Relaxed structures: TiAl(101) on HfO2(111) (baddeleyite structure)

The metal film is strained to fit the substrate, and the learned potential PET-MAD placed it. DFT then relaxed the substrate's upper half and the film's two nearest planes, with the rest of the film rigid.

The substrate's slab alone (24 Hf and 48 O atoms), relaxed in r2SCAN+rVV10:
72
Lattice="-3.1012 6.7019 0 -11.432 -6.7019 0 0 0 27.4717" pbc="T T F"
O -8.126 -3.162 5.5
O -3.96 3.54 5.5
O -12.493 -3.838 5.762
O -10.419 -1.296 5.832
O -3.152 -1.296 5.832
O -8.328 2.864 5.762
O -13.886 -0.48 6.024
O -6.62 -0.48 6.024
Hf -8.47 -1.462 6.432
Hf -4.305 5.239 6.432
Hf -12.171 -1.871 6.506
Hf -4.905 -1.871 6.506
Hf -10.209 2.302 6.684
Hf -2.942 2.302 6.684
Hf -11.066 -5.134 6.77
Hf -6.9 1.568 6.77
O -8.803 0.674 7.08
O -1.537 0.674 7.08
O -9.015 -5.136 7.152
O -4.849 1.566 7.152
O -6.821 -2.614 7.614
O -2.656 4.088 7.614
O -11.138 -3.276 7.744
O -6.973 3.426 7.744
O -11.925 -0.916 8.302
O -4.659 -0.916 8.302
O -8.993 -1.581 8.471
O -4.828 5.121 8.471
O -11.001 -5.796 8.705
O -6.836 0.906 8.705
O -10.193 1.838 8.887
O -2.926 1.839 8.887
Hf -8.703 0.379 9.336
Hf -1.436 0.379 9.336
Hf -12.096 0.87 9.251
Hf -4.829 0.87 9.251
Hf -10.852 -2.291 9.484
Hf -6.686 4.411 9.484
Hf -7.456 -2.79 9.625
Hf -3.291 3.911 9.625
O -9.312 -3.764 9.939
O -5.147 2.938 9.939
O -12.709 -2.826 10.133
O -5.442 -2.826 10.133
O -10.56 -0.334 10.354
O -3.294 -0.334 10.354
O -7.629 -0.993 10.532
O -3.463 5.709 10.532
O -8.413 1.36 11.089
O -1.146 1.36 11.089
O -12.732 0.697 11.213
O -5.466 0.697 11.213
O -7.424 -3.472 11.7
O -10.731 -2.597 11.739
O -3.258 3.23 11.7
O -6.566 4.105 11.739
Hf -9.333 -4.225 12.145
Hf -12.633 -3.486 12.067
Hf -5.168 2.476 12.145
Hf -8.467 3.216 12.067
Hf -7.376 -0.042 12.323
Hf -0.109 -0.043 12.323
Hf -11.071 -0.458 12.393
Hf -3.804 -0.458 12.393
O -12.915 -1.44 12.806
O -5.648 -1.44 12.806
O -9.125 -0.623 13.001
O -1.858 -0.623 13.001
O -11.212 -4.779 13.073
O -7.047 1.923 13.073
O -11.415 1.24 13.326
O -4.148 1.24 13.326

The strained film alone (28 Al and 28 Ti atoms), relaxed in r2SCAN+rVV10:
56
Lattice="-3.1012 6.7019 0 -11.432 -6.7019 0 0 0 27.4717" pbc="T T F"
Al -8.35 -3.837 15.085
Al -10.869 -2.879 15.085
Al -13.389 -1.922 15.085
Al -3.894 -0.007 15.085
Al -6.413 0.95 15.085
Al -8.932 1.908 15.085
Al -4.476 5.738 15.085
Ti -10.595 -5.768 15.198
Ti -6.138 -1.939 15.198
Ti -8.657 -0.981 15.198
Ti -11.177 -0.024 15.198
Ti -1.682 1.891 15.198
Ti -4.201 2.848 15.198
Ti -6.72 3.806 15.198
Ti -9.957 -4.287 17.485
Ti -12.476 -3.33 17.485
Al -7.735 -2.37 17.456
Al -10.254 -1.412 17.456
Ti -2.981 -1.415 17.485
Al -12.773 -0.455 17.456
Ti -5.5 -0.458 17.485
Ti -8.02 0.5 17.485
Al -0.759 0.503 17.456
Ti -10.539 1.457 17.485
Al -3.278 1.46 17.456
Al -5.798 2.417 17.456
Al -8.317 3.375 17.456
Ti -3.563 4.329 17.485
Al -11.556 -4.692 19.801
Ti -6.808 -3.734 19.801
Ti -9.328 -2.777 19.801
Ti -11.847 -1.819 19.801
Al -4.58 -1.819 19.801
Al -7.099 -0.862 19.801
Al -9.619 0.096 19.801
Ti -2.352 0.096 19.801
Al -12.138 1.053 19.801
Ti -4.871 1.053 19.801
Ti -7.39 2.011 19.801
Al -2.643 2.968 19.801
Al -5.162 3.925 19.801
Ti -2.934 5.84 19.801
Ti -10.638 -6.015 22.108
Al -8.41 -4.1 22.108
Al -10.929 -3.142 22.108
Al -13.448 -2.185 22.108
Ti -6.181 -2.185 22.108
Ti -8.701 -1.227 22.108
Ti -11.22 -0.27 22.108
Al -3.953 -0.27 22.108
Al -6.472 0.687 22.108
Al -8.992 1.645 22.108
Ti -1.725 1.645 22.108
Ti -4.244 2.602 22.108
Ti -6.763 3.56 22.108
Al -4.535 5.474 22.108
